Relaxed point defects in CdGa4As4S (I-4)

Each is one defect in a periodic cell, named by the atoms that it adds and removes. Nearby atoms may have rearranged, and its site needn't be the most stable one. Unless it was free, the lattice is the bulk crystal's, which may come from another functional.

One interstitial S atom (As20Cd5Ga20S6, charge -1, atomic moments summing to 0.7 μB), loosely relaxed in r2SCAN:
51
Lattice="0 9.0318 -5.7179 9.0318 0 -5.7179 -4.5159 -4.5159 -8.5768" pbc="T T T"
Ga 1.779 3.658 -17.164
As 3.544 2.661 -15.81
S 0.005 4.562 -15.7
Cd 4.776 4.521 -14.43
Ga 2.698 0.938 -14.328
Ga -0.886 2.754 -14.255
As 2.856 5.525 -12.96
S 4.442 0.011 -12.857
As 1.002 1.99 -12.937
As 2.576 -3.521 -12.785
As -2.661 3.546 -12.809
As 6.222 3.361 -12.483
Ga 2.095 3.682 -11.566
Ga 3.435 -1.673 -11.431
Cd -0.058 0.174 -11.422
Ga -3.652 1.811 -11.408
Ga 7.214 5.319 -11.437
Ga -1.876 5.375 -11.427
Ga 3.649 7.264 -11.43
Cd 8.935 8.944 -11.448
Ga 5.346 1.594 -11.172
S 0.671 5.109 -10.497
As 5.333 -2.431 -10.24
As -3.586 -2.706 -10.062
As 5.494 6.436 -10.091
As 3.541 2.559 -9.98
As 1.743 -0.896 -9.892
As -2.034 0.846 -9.88
As 7.19 0.855 -9.822
S -1.61 4.488 -9.278
Ga -2.77 -1.007 -8.566
Cd 4.53 4.537 -8.591
Ga 1.029 6.404 -8.58
Ga 0.909 -2.709 -8.499
Ga 6.281 -0.974 -8.546
Ga 2.588 0.91 -8.524
Ga 8.144 2.692 -8.529
Ga -1.178 2.478 -8.339
As -0.985 -1.933 -7.19
As 0.859 1.912 -7.159
As -0.953 7.02 -7.243
S 4.488 0.046 -7.129
As 6.421 3.577 -7.069
As 2.659 5.491 -7.039
Cd 0.03 -0.065 -5.672
Ga 5.384 1.837 -5.707
Ga 1.768 3.652 -5.729
As 3.58 2.748 -4.369
S -0.009 4.488 -4.253
As 2.01 -0.839 -4.173
Ga 2.772 1.02 -2.879

One interstitial As atom (As21Cd5Ga20S5, charge +1), loosely relaxed in r2SCAN:
51
Lattice="0 9.0318 -5.7179 9.0318 0 -5.7179 -4.5159 -4.5159 -8.5768" pbc="T T T"
Ga 1.787 3.601 -17.175
As 5.475 5.95 -16.02
As 3.496 2.401 -15.919
S 0.014 4.483 -15.726
Ga -0.859 2.632 -14.352
Ga 2.718 0.825 -14.277
Cd 4.294 4.194 -14.333
As 5.952 6.641 -13.766
As 0.971 1.873 -12.959
As -2.622 3.457 -12.92
S 4.553 -0.036 -12.836
As 6.346 3.568 -12.787
As 2.604 5.449 -12.806
As 2.619 -3.55 -12.727
Ga -1.671 5.245 -11.612
Ga 1.809 3.594 -11.482
Ga 3.68 7.229 -11.493
Ga 3.697 -1.803 -11.372
Ga -3.557 1.771 -11.437
Ga 5.379 1.812 -11.443
Ga 7.349 5.329 -11.378
Cd 0.07 0.056 -11.334
As 5.527 6.431 -10.151
As -3.546 -2.664 -10.062
As 3.548 2.618 -10.096
As 7.205 1.121 -9.983
S 0.013 4.431 -10.039
As 1.98 -0.96 -9.879
As -1.891 0.945 -9.889
Cd 4.624 4.502 -8.652
Ga 1.033 6.186 -8.654
Ga 0.91 -2.727 -8.582
Ga -2.702 -0.931 -8.588
Ga 2.586 0.999 -8.58
Ga -0.963 2.714 -8.517
Ga 8.201 2.784 -8.5
Ga 6.022 -0.124 -8.401
As -0.932 -1.927 -7.24
As 0.858 1.9 -7.17
As -0.775 6.948 -7.246
As 2.705 5.365 -7.12
As 6.414 3.526 -7.03
S 4.266 0.344 -6.918
Cd 0.038 -0.097 -5.669
Cd 8.942 -0.003 -5.734
Ga 1.843 3.58 -5.728
Ga 5.383 1.946 -5.515
S 0.083 4.472 -4.254
As 1.969 -1.01 -4.214
As 3.532 2.703 -4.221
Ga 2.731 0.866 -2.86

One interstitial As atom (As21Cd5Ga20S5, charge +3), loosely relaxed in r2SCAN:
51
Lattice="0 9.0318 -5.7179 9.0318 0 -5.7179 -4.5159 -4.5159 -8.5768" pbc="T T T"
Ga 1.812 3.638 -17.162
As 3.547 2.608 -15.812
S 0.03 4.528 -15.677
Ga 2.687 0.884 -14.355
Ga -0.9 2.725 -14.277
Cd 4.498 4.493 -14.344
As 0.95 1.892 -12.98
S 4.439 0.013 -12.864
As 2.591 -3.57 -12.807
As -2.613 3.626 -12.833
As 2.676 5.451 -12.763
As 6.422 3.521 -12.717
Ga 3.57 -1.802 -11.463
Cd -0.009 0.006 -11.498
Ga -3.639 1.908 -11.455
Ga 1.746 3.62 -11.495
Ga -1.849 5.499 -11.512
Ga 3.739 7.204 -11.455
Ga 7.278 5.453 -11.43
Ga 5.077 1.849 -11.32
As -3.558 -2.622 -10.091
As 5.42 -2.633 -10.136
S -0.003 4.657 -10.101
As 5.527 6.406 -10.073
As 1.84 -1.001 -9.972
As -1.915 0.998 -10.016
As 7.067 1.065 -9.947
As 3.344 2.674 -9.919
As 2.202 7.981 -9.719
Ga -0.943 2.919 -8.85
Ga 6.302 -0.972 -8.662
Ga 0.983 -2.762 -8.568
Ga -2.763 -0.841 -8.65
Ga 2.635 0.768 -8.575
Ga 8.195 2.825 -8.555
Cd 4.531 4.567 -8.555
Ga 0.919 6.299 -8.499
As -0.919 -1.82 -7.273
As 0.836 2.025 -7.3
As -0.959 7.151 -7.264
S 4.521 -0.007 -7.195
As 6.401 3.528 -7.093
As 2.615 5.436 -7.028
As -1.49 1.089 -6.762
Cd 8.997 0.01 -5.728
Ga 5.409 1.779 -5.731
Ga 1.771 3.65 -5.644
Cd 0.331 -0.345 -5.427
As 3.559 2.597 -4.4
S 0.01 4.571 -4.28
Ga 2.806 0.972 -2.797

One interstitial As atom (As21Cd5Ga20S5, charge -1), loosely relaxed in r2SCAN:
51
Lattice="0 9.0318 -5.7179 9.0318 0 -5.7179 -4.5159 -4.5159 -8.5768" pbc="T T T"
Ga 1.663 3.722 -17.402
As 3.362 2.787 -16.049
S -0.043 4.501 -15.754
As 5.494 6.294 -15.683
Ga 2.276 1.11 -14.652
Cd 4.462 -4.451 -14.286
Ga -1.075 2.785 -14.265
Cd 4.613 4.272 -14.242
S 4.26 1.263 -13.691
As 0.747 1.923 -13
As 2.526 -3.455 -12.874
As 2.715 5.345 -12.823
As 6.531 3.499 -12.652
As -2.739 3.596 -12.724
As 5.054 -0.334 -12.392
Ga 1.823 3.516 -11.521
Ga 3.613 7.179 -11.491
Cd -0.008 -0.01 -11.431
Ga -1.782 5.393 -11.403
Ga 7.3 5.405 -11.428
Ga 3.588 -1.919 -11.302
Ga -3.681 1.809 -11.33
Ga 5.623 1.736 -11.192
As 5.442 6.382 -10.167
As 3.562 2.515 -10.13
As -3.448 -2.602 -10.014
S 0.033 4.461 -9.987
As 1.86 -1.02 -9.889
As -1.887 0.927 -9.892
As 7.328 0.945 -9.706
Cd 4.37 4.51 -8.704
Ga 0.994 -2.85 -8.555
Ga 6.343 -0.943 -8.553
Ga 2.723 0.855 -8.588
Ga 0.888 6.286 -8.572
Ga -2.471 -0.997 -8.488
Ga -0.867 2.685 -8.533
Ga 8.243 2.762 -8.411
As -0.746 -2.022 -7.165
S 4.513 -0.013 -7.151
As 0.983 1.866 -7.216
As 6.302 3.586 -7.22
As -0.914 7.126 -7.191
As 2.585 5.468 -7.058
Ga 5.345 1.9 -5.778
Cd 0.029 -0.012 -5.686
Ga 1.766 3.62 -5.723
As 3.523 2.622 -4.379
As 1.936 -1.011 -4.22
S 0.028 4.514 -4.222
Ga 2.702 0.876 -2.904

One interstitial As atom (As21Cd5Ga20S5, charge -3), loosely relaxed in r2SCAN:
51
Lattice="0 9.0318 -5.7179 9.0318 0 -5.7179 -4.5159 -4.5159 -8.5768" pbc="T T T"
Ga 1.745 3.67 -17.197
As 3.561 2.691 -15.877
S -0.037 4.52 -15.715
Cd 4.807 4.722 -14.697
Ga 2.737 0.882 -14.467
Ga -0.91 2.669 -14.328
Cd 4.517 -4.347 -13.981
As 1.027 1.858 -13.096
As 2.919 5.544 -13.121
S 4.432 0.02 -12.942
As 2.516 -3.388 -12.654
As -2.518 3.535 -12.73
As 8.031 7.351 -12.626
As 6.078 3.396 -12.509
Ga 2.309 3.54 -11.894
Cd -0.129 0.184 -11.459
Ga 7.122 5.381 -11.486
Ga -3.626 1.776 -11.425
Ga 3.565 7.193 -11.413
Ga 3.417 -1.538 -11.276
Ga -1.254 5.104 -11.322
Ga 5.489 1.529 -11.178
S 0.887 4.512 -10.545
As 5.498 -2.212 -10.427
As 3.604 2.449 -10.099
As -3.575 -2.672 -10.04
As 5.414 6.418 -10.05
As 1.642 -0.823 -9.854
As 7.283 0.784 -9.8
As -2 0.938 -9.817
As -1.465 5.034 -8.941
Ga 8.146 2.665 -8.558
Cd 4.382 4.475 -8.635
Ga 0.891 -2.705 -8.516
Ga -2.736 -0.98 -8.533
Ga 2.514 0.993 -8.524
Ga 0.655 6.248 -8.493
Ga 6.232 -0.96 -8.448
Ga -1.189 2.741 -8.378
As -0.971 -2.026 -7.152
As 6.37 3.534 -7.156
S 4.386 0.069 -7.076
As 0.775 1.927 -7.145
As 2.514 5.45 -7.08
Cd 0.081 -0.124 -5.714
Ga 5.357 1.844 -5.688
Ga 1.725 3.621 -5.709
As 3.51 2.679 -4.336
S -0.036 4.492 -4.25
As 1.881 -1.055 -4.11
Ga 2.683 0.884 -2.899

One interstitial As atom (As21Cd5Ga20S5, charge +2, atomic moments summing to 0.6 μB), loosely relaxed in r2SCAN:
51
Lattice="0 9.0318 -5.7179 9.0318 0 -5.7179 -4.5159 -4.5159 -8.5768" pbc="T T T"
Ga 1.786 3.594 -17.148
As 5.427 6.372 -15.856
As 3.539 2.573 -15.807
S 0.026 4.528 -15.682
Ga 2.613 0.861 -14.368
Cd 4.509 -4.461 -14.316
Ga -0.924 2.737 -14.286
Cd 4.461 4.478 -14.339
As 0.914 1.896 -12.975
S 4.307 -0.118 -12.917
As 2.579 -3.629 -12.8
As -2.64 3.598 -12.818
As 6.48 3.645 -12.773
As 2.658 5.471 -12.768
Cd -0.018 0.009 -11.463
Ga 1.761 3.622 -11.513
Ga -1.829 5.465 -11.518
Ga 3.526 -1.878 -11.438
Ga 5.001 1.69 -11.434
Ga -3.626 1.861 -11.437
Ga 7.34 5.501 -11.422
Ga 3.722 7.215 -11.44
As -3.501 -2.564 -10.05
S 0.026 4.634 -10.102
As 5.526 6.387 -10.088
As -1.902 1.017 -9.964
As 3.397 2.643 -9.988
As 1.84 -1.006 -9.947
As 7.146 1.062 -9.848
Ga -0.849 2.893 -8.781
Ga 6.293 -0.976 -8.674
Ga -2.716 -0.801 -8.559
Ga 2.68 0.794 -8.593
Cd 4.53 4.532 -8.594
Ga 0.924 -2.746 -8.541
Ga 8.232 2.83 -8.511
Ga 0.925 6.322 -8.54
As 0.938 1.963 -7.274
As -0.933 7.195 -7.281
As -0.918 -1.837 -7.218
S 4.533 -0.018 -7.194
As 6.38 3.508 -7.108
As 2.63 5.462 -7.07
As -1.729 1.322 -6.567
Ga 5.412 1.765 -5.718
Ga 1.825 3.638 -5.716
Cd 0.359 -0.196 -5.6
As 3.579 2.614 -4.394
S 0.049 4.553 -4.292
As 2.136 -1.002 -4.062
Ga 2.794 0.973 -2.814

One interstitial Cd atom (As20Cd6Ga20S5, charge +2), relaxed in r2SCAN:
51
Lattice="0 9.0318 -5.7179 9.0318 0 -5.7179 -4.5159 -4.5159 -8.5768" pbc="T T T"
Cd 4.536 4.515 -19.948
Ga 1.814 3.624 -17.184
As 3.551 2.611 -15.825
S 0.035 4.489 -15.705
Ga 2.689 0.921 -14.331
Ga -0.887 2.692 -14.275
Cd 4.496 4.519 -14.333
S 4.474 -0.003 -12.878
As 0.946 1.876 -12.946
As 2.602 -3.564 -12.81
As -2.606 3.521 -12.782
As 6.406 3.569 -12.83
As 2.595 5.423 -12.811
Ga 3.693 7.174 -11.566
Ga 5.3 1.842 -11.548
Ga 1.785 3.587 -11.458
Ga -1.811 5.379 -11.451
Ga 3.589 -1.813 -11.437
Cd -0.01 -0.021 -11.448
Ga -3.63 1.797 -11.407
Ga 7.187 5.336 -11.363
As 5.445 -2.637 -10.137
As -3.472 -2.519 -10.088
As 3.547 2.614 -10.093
As 5.446 6.424 -10.083
As 7.027 1.029 -9.964
S -0.016 4.458 -10.022
As 1.879 -0.975 -9.944
As -1.902 0.936 -9.934
Ga 0.905 -2.723 -8.581
Ga 6.19 -0.919 -8.629
Ga 2.696 0.88 -8.634
Ga -0.896 2.688 -8.574
Ga 8.117 2.839 -8.563
Cd 4.503 4.51 -8.599
Ga 0.91 6.148 -8.556
Ga -2.686 -0.813 -8.476
As 0.964 1.893 -7.256
As -0.951 -1.957 -7.227
S 4.485 -0.001 -7.168
As -1.026 7.03 -7.241
As 6.39 3.576 -7.066
As 2.633 5.424 -7.038
Cd 0.015 -0.023 -5.816
Ga 5.419 1.793 -5.729
Ga 1.805 3.576 -5.736
As 3.581 2.598 -4.399
S 0.013 4.521 -4.301
As 2.011 -1.077 -4.203
Cd 0.011 0.009 -2.897
Ga 2.869 0.888 -2.871

One interstitial Cd atom (As20Cd6Ga20S5, charge +1, atomic moments summing to 0.6 μB), relaxed in r2SCAN:
51
Lattice="0 9.0318 -5.7179 9.0318 0 -5.7179 -4.5159 -4.5159 -8.5768" pbc="T T T"
Cd 4.526 4.496 -19.951
Ga 1.807 3.591 -17.187
As 3.554 2.597 -15.82
S 0.026 4.491 -15.713
Ga 2.675 0.899 -14.34
Ga -0.894 2.701 -14.283
Cd 4.521 4.509 -14.34
As 0.94 1.886 -12.956
S 4.434 -0.025 -12.883
As 2.596 -3.586 -12.8
As -2.607 3.528 -12.776
As 6.397 3.538 -12.818
As 2.615 5.42 -12.822
Ga 5.267 1.816 -11.545
Ga 1.757 3.611 -11.465
Ga -1.813 5.399 -11.455
Ga 3.721 7.162 -11.548
Ga 3.576 -1.818 -11.438
Cd -0.016 0 -11.443
Ga -3.62 1.789 -11.404
Ga 7.208 5.279 -11.358
As 5.442 -2.628 -10.137
As 3.509 2.621 -10.114
As 5.472 6.38 -10.089
As -3.476 -2.502 -10.034
As 7.016 1.027 -10.008
S -0.018 4.504 -10.026
As 1.87 -0.974 -9.941
As -1.888 0.97 -9.915
Ga 0.907 -2.729 -8.571
Ga 6.235 -0.914 -8.634
Ga 2.698 0.886 -8.636
Ga -0.891 2.727 -8.577
Cd 4.487 4.49 -8.601
Ga 0.917 6.221 -8.576
Ga -2.671 -0.794 -8.475
Ga 8.128 2.781 -8.549
As 0.968 1.911 -7.262
As -0.932 -1.937 -7.211
S 4.505 -0.006 -7.182
As -1.031 6.992 -7.209
As 6.379 3.552 -7.077
As 2.626 5.446 -7.056
Cd 0.024 0.006 -5.804
Ga 5.416 1.779 -5.722
Ga 1.814 3.592 -5.741
As 3.585 2.615 -4.396
As 2.038 -1.029 -4.255
S 0.034 4.489 -4.277
Cd 0.005 -0.002 -2.869
Ga 2.829 0.908 -2.87

One interstitial Ga atom (As20Cd5Ga21S5, charge +3), relaxed in r2SCAN:
51
Lattice="0 9.0318 -5.7179 9.0318 0 -5.7179 -4.5159 -4.5159 -8.5768" pbc="T T T"
Cd 4.54 4.518 -19.933
Ga 1.822 3.64 -17.177
As 3.554 2.629 -15.813
As 5.447 6.381 -15.848
S 0.041 4.488 -15.706
Ga 2.697 0.931 -14.325
Ga -0.878 2.69 -14.282
Cd 4.488 4.528 -14.294
S 4.484 -0.005 -12.863
As 0.947 1.867 -12.944
As 2.601 -3.555 -12.821
As -2.597 3.516 -12.79
As 6.435 3.578 -12.83
As 2.576 5.438 -12.789
Ga 3.648 7.211 -11.566
Ga 5.339 1.842 -11.543
Ga 1.803 3.567 -11.457
Ga 3.594 -1.821 -11.433
Cd -0.005 -0.032 -11.446
Ga -3.638 1.81 -11.406
Ga -1.805 5.361 -11.436
Ga 7.173 5.384 -11.368
As -3.493 -2.587 -10.173
As 3.58 2.6 -10.084
As 5.415 6.467 -10.085
S -0.019 4.426 -10.018
As 1.883 -0.981 -9.946
As -1.925 0.896 -9.946
As 7.109 1.007 -9.9
Ga 0.9 -2.72 -8.585
Ga 6.164 -0.921 -8.632
Ga 2.698 0.873 -8.638
Ga -0.897 2.646 -8.579
Ga 8.12 2.875 -8.578
Cd 4.521 4.517 -8.609
Ga 0.901 6.102 -8.553
Ga -2.713 -0.841 -8.469
As 0.974 1.892 -7.255
As -1.002 7.1 -7.31
As -0.97 -1.982 -7.231
S 4.481 0.011 -7.166
As 6.405 3.59 -7.069
As 2.642 5.418 -7.044
Cd 0.001 -0.026 -5.846
Ga 5.424 1.809 -5.742
Ga 1.801 3.582 -5.734
As 3.58 2.594 -4.409
S 0.003 4.548 -4.316
As 1.914 -1.054 -4.13
Ga 0.004 0.008 -2.883
Ga 2.897 0.884 -2.877

One interstitial Ga atom (As20Cd5Ga21S5, charge +1), relaxed in r2SCAN:
51
Lattice="0 9.0318 -5.7179 9.0318 0 -5.7179 -4.5159 -4.5159 -8.5768" pbc="T T T"
Ga 1.822 3.602 -17.18
As 3.559 2.63 -15.79
S 0.054 4.488 -15.706
Ga 2.699 0.933 -14.304
Ga -0.897 2.743 -14.252
Cd 4.508 4.534 -14.292
S 4.487 0.016 -12.869
As 0.947 1.922 -12.94
As 2.631 -3.577 -12.794
As -2.651 3.541 -12.785
As 6.406 3.585 -12.787
As 2.617 5.481 -12.767
Ga 5.381 1.827 -11.458
Ga 7.216 5.452 -11.463
Ga 3.614 -1.804 -11.445
Cd 0.003 0.048 -11.41
Ga -3.657 1.8 -11.423
Ga 1.783 3.635 -11.447
Ga -1.841 5.367 -11.43
Ga 3.622 7.262 -11.444
As -3.611 -2.581 -10.081
As 5.45 -2.614 -10.101
As 3.542 2.617 -10.098
As 5.458 6.443 -10.11
As 7.087 0.955 -9.953
S -0.014 4.538 -10.007
As 1.891 -0.976 -9.948
As -1.917 0.97 -9.927
Ga 0.937 -2.737 -8.579
Ga -2.771 -0.86 -8.606
Ga 6.278 -0.896 -8.609
Ga 2.728 0.871 -8.636
Ga -0.928 2.747 -8.576
Cd 4.479 4.55 -8.632
Ga 0.836 6.387 -8.6
Ga 8.011 2.801 -8.513
As -1.051 -2.083 -7.366
As 0.956 1.887 -7.293
As -0.994 7.164 -7.251
S 4.509 0.012 -7.162
As 2.612 5.59 -7.144
As 6.312 3.609 -7.029
Cd -0.162 -0.22 -5.948
Ga 1.919 3.692 -5.885
Ga 5.439 1.778 -5.705
Ga 0.836 1.737 -4.423
As 3.621 2.663 -4.394
S -0.053 4.584 -4.3
As 1.895 -0.89 -4.243
Ga 2.822 0.928 -2.783
Cd 0.006 -0.002 -0.02

One interstitial Ga atom (As20Cd5Ga21S5, charge +2, atomic moments summing to 0.6 μB), relaxed in r2SCAN:
51
Lattice="0 9.0318 -5.7179 9.0318 0 -5.7179 -4.5159 -4.5159 -8.5768" pbc="T T T"
Cd 4.525 4.508 -19.927
Ga 1.813 3.616 -17.179
As 3.555 2.614 -15.817
As 5.446 6.389 -15.841
S 0.027 4.492 -15.715
Ga 2.696 0.915 -14.328
Ga -0.885 2.698 -14.285
Cd 4.504 4.512 -14.308
As 0.947 1.88 -12.954
S 4.473 -0.017 -12.868
As 2.592 -3.564 -12.802
As -2.601 3.525 -12.783
As 6.417 3.549 -12.817
As 2.596 5.436 -12.802
Ga 5.33 1.814 -11.519
Ga 1.791 3.588 -11.465
Ga 3.671 7.186 -11.527
Ga 3.591 -1.816 -11.43
Cd -0.004 -0.013 -11.448
Ga -3.629 1.8 -11.408
Ga 7.193 5.336 -11.38
Ga -1.809 5.384 -11.448
As -3.508 -2.569 -10.111
As 3.554 2.603 -10.1
As 5.452 6.421 -10.086
S -0.018 4.465 -10.025
As 1.878 -0.976 -9.942
As -1.904 0.933 -9.939
As 7.094 0.993 -9.945
Ga 0.901 -2.726 -8.579
Ga 6.2 -0.922 -8.618
Ga 2.702 0.878 -8.633
Ga -0.894 2.687 -8.583
Ga 8.119 2.83 -8.569
Cd 4.505 4.503 -8.607
Ga 0.905 6.17 -8.57
Ga -2.703 -0.831 -8.504
As 0.972 1.905 -7.264
As -1.006 7.064 -7.251
As -0.963 -1.957 -7.236
S 4.489 -0.005 -7.164
As 6.391 3.574 -7.072
As 2.635 5.439 -7.059
Cd 0.01 -0.012 -5.842
Ga 5.417 1.795 -5.732
Ga 1.806 3.593 -5.746
As 3.579 2.612 -4.404
S 0.018 4.523 -4.303
As 1.943 -1.019 -4.199
Ga 0.001 -0.009 -2.865
Ga 2.852 0.902 -2.877

S in place of one Cd atom (As20Cd4Ga20S6, charge +1, atomic moments summing to 0.6 μB), relaxed in r2SCAN:
50
Lattice="0 9.0318 -5.7179 9.0318 0 -5.7179 -4.5159 -4.5159 -8.5768" pbc="T T T"
S 4.322 4.191 -19.646
Ga 1.781 3.549 -17.127
As 3.556 2.604 -15.77
As 5.519 6.433 -15.756
S -0.005 4.524 -15.743
Ga 2.672 0.901 -14.285
Ga -0.934 2.745 -14.336
Cd 4.523 4.521 -14.288
S 4.527 0.008 -12.88
As 0.899 1.947 -12.942
As 6.421 3.56 -12.79
As 2.628 5.486 -12.794
As 2.639 -3.594 -12.724
As -2.664 3.537 -12.719
Cd 0.002 0.014 -11.455
Ga 1.798 3.649 -11.459
Ga -1.785 5.505 -11.465
Ga 3.719 -1.755 -11.411
Ga -3.662 1.737 -11.379
Ga 5.422 1.803 -11.432
Ga 7.224 5.378 -11.413
Ga 3.621 7.247 -11.429
As -3.562 -2.663 -10.064
As 3.562 2.622 -10.118
As 5.461 6.406 -10.094
As 1.909 -0.976 -9.977
S -0.013 4.574 -10.017
As -1.879 0.974 -9.939
As 7.158 0.989 -9.939
Ga -2.718 -0.901 -8.651
Ga 0.917 -2.715 -8.58
Ga 6.328 -0.814 -8.584
Ga 2.71 0.904 -8.642
Ga -0.888 2.747 -8.577
Ga 8.194 2.715 -8.551
Cd 4.519 4.501 -8.582
Ga 0.935 6.368 -8.567
As -0.942 -1.87 -7.281
As 0.965 1.903 -7.263
S 4.515 0.01 -7.164
As -0.981 7.117 -7.199
As 6.44 3.565 -7.086
As 2.617 5.462 -7.08
Ga 5.45 1.791 -5.767
Cd 0.003 0.014 -5.747
Ga 1.833 3.596 -5.749
As 3.622 2.607 -4.389
S 0.019 4.508 -4.298
As 1.905 -0.92 -4.227
Ga 2.705 0.938 -2.886

S in place of one Ga atom (As20Cd5Ga19S6, charge +3), relaxed in r2SCAN:
50
Lattice="0 9.0318 -5.7179 9.0318 0 -5.7179 -4.5159 -4.5159 -8.5768" pbc="T T T"
Ga 1.802 3.652 -17.152
As 5.577 6.318 -15.853
As 3.576 2.672 -15.795
S -0.007 4.51 -15.717
Ga 2.717 0.922 -14.338
Ga -0.873 2.721 -14.301
Cd 4.535 4.505 -14.201
As 0.96 1.893 -12.951
S 4.504 -0.019 -12.876
As -2.674 3.523 -12.855
As 2.597 -3.52 -12.755
As 6.405 3.488 -12.672
As 2.626 5.505 -12.737
Ga -1.697 5.341 -11.57
Ga 1.847 3.587 -11.474
Ga 3.62 7.339 -11.46
Ga 3.609 -1.735 -11.413
Cd 0.021 0.054 -11.382
Ga 5.31 1.702 -11.398
Ga -3.65 1.797 -11.429
Ga 7.162 5.425 -11.441
As -3.581 -2.616 -10.096
As 5.44 6.484 -10.088
As 7.227 0.791 -10.027
As 3.55 2.606 -10.008
S 0.012 4.478 -10.045
As 1.915 -0.925 -9.876
As -1.924 0.971 -9.929
S 6.564 -1.091 -8.794
Ga 1.011 6.211 -8.683
Ga 0.949 -2.752 -8.611
Ga -2.713 -0.896 -8.615
Ga -0.958 2.732 -8.582
Cd 4.534 4.563 -8.607
Ga 2.686 0.911 -8.479
Ga 8.104 2.691 -8.535
As -0.929 -1.926 -7.284
As -0.833 7.091 -7.326
As 0.875 1.983 -7.22
As 6.367 3.554 -7.054
S 4.31 0.162 -6.971
As 2.609 5.441 -7.023
Cd 0.157 -0.07 -5.863
Cd 8.959 0.065 -5.734
Ga 1.754 3.618 -5.665
Ga 5.304 1.848 -5.645
As 3.526 2.691 -4.275
S -0.067 4.526 -4.275
As 1.891 -0.953 -4.182
Ga 2.725 0.911 -2.863

S in place of one Ga atom (As20Cd5Ga19S6, charge +1), relaxed in r2SCAN:
50
Lattice="0 9.0318 -5.7179 9.0318 0 -5.7179 -4.5159 -4.5159 -8.5768" pbc="T T T"
Ga 1.814 3.641 -17.164
As 5.601 6.299 -15.882
As 3.582 2.653 -15.802
S 0.004 4.513 -15.733
Ga 2.705 0.915 -14.344
Ga -0.893 2.711 -14.32
Cd 4.521 4.516 -14.214
As 0.956 1.912 -12.968
S 4.511 -0.014 -12.87
As -2.677 3.512 -12.866
As 2.635 5.532 -12.76
As 2.595 -3.511 -12.743
As 6.389 3.493 -12.695
Ga -1.702 5.333 -11.59
Ga 1.857 3.616 -11.497
Ga 3.634 -1.745 -11.388
Cd 0.06 0.068 -11.362
Ga 5.331 1.713 -11.365
Ga -3.634 1.778 -11.425
Ga 7.161 5.415 -11.448
Ga 3.614 7.36 -11.432
As -3.574 -2.627 -10.08
S 0.01 4.466 -10.058
As 5.456 6.482 -10.109
As 7.216 0.8 -10.032
As 3.542 2.607 -10.047
As 1.951 -0.911 -9.867
As -1.907 0.972 -9.919
S 6.488 -1.107 -8.777
Ga 0.989 6.22 -8.661
Ga 0.941 -2.731 -8.601
Ga -2.723 -0.894 -8.612
Cd 4.549 4.545 -8.619
Ga 2.702 0.954 -8.474
Ga -0.949 2.731 -8.544
Ga 8.084 2.655 -8.502
As -0.862 7.067 -7.356
As -0.933 -1.925 -7.308
As 0.899 1.958 -7.221
As 2.624 5.433 -7.063
As 6.37 3.547 -7.044
S 4.303 0.207 -6.932
Cd 0.131 -0.077 -5.83
Cd 8.926 0.026 -5.747
Ga 1.765 3.623 -5.686
Ga 5.304 1.87 -5.603
As 3.514 2.721 -4.253
S -0.065 4.504 -4.274
As 1.906 -0.96 -4.178
Ga 2.713 0.914 -2.861

S in place of one Ga atom (As20Cd5Ga19S6, charge +2, atomic moments summing to 0.6 μB), relaxed in r2SCAN:
50
Lattice="0 9.0318 -5.7179 9.0318 0 -5.7179 -4.5159 -4.5159 -8.5768" pbc="T T T"
Ga 1.807 3.647 -17.156
As 5.586 6.309 -15.869
As 3.581 2.661 -15.8
S -0.003 4.513 -15.725
Ga 2.711 0.92 -14.341
Ga -0.882 2.715 -14.309
Cd 4.527 4.508 -14.209
As 0.96 1.903 -12.958
S 4.507 -0.018 -12.874
As -2.675 3.517 -12.86
As 2.596 -3.516 -12.748
As 6.398 3.488 -12.685
As 2.634 5.522 -12.749
Ga -1.701 5.337 -11.58
Ga 1.855 3.604 -11.489
Ga 3.62 -1.739 -11.4
Cd 0.045 0.061 -11.371
Ga 5.32 1.707 -11.384
Ga -3.64 1.784 -11.427
Ga 7.158 5.418 -11.445
Ga 3.616 7.352 -11.444
As -3.581 -2.621 -10.085
S 0.014 4.47 -10.056
As 5.447 6.484 -10.097
As 7.218 0.797 -10.026
As 3.548 2.607 -10.028
As 1.935 -0.918 -9.87
As -1.913 0.97 -9.925
S 6.526 -1.102 -8.785
Ga 1.002 6.214 -8.674
Ga 0.945 -2.741 -8.606
Ga -2.719 -0.894 -8.613
Ga -0.951 2.731 -8.566
Cd 4.542 4.554 -8.615
Ga 2.696 0.933 -8.477
Ga 8.093 2.675 -8.518
As -0.932 -1.926 -7.296
As -0.846 7.076 -7.341
As 0.888 1.967 -7.221
As 6.367 3.552 -7.048
As 2.617 5.436 -7.043
S 4.31 0.186 -6.95
Cd 0.14 -0.076 -5.845
Cd 8.941 0.042 -5.74
Ga 1.758 3.619 -5.678
Ga 5.305 1.863 -5.619
As 3.517 2.708 -4.263
S -0.067 4.518 -4.28
As 1.896 -0.955 -4.178
Ga 2.717 0.915 -2.86
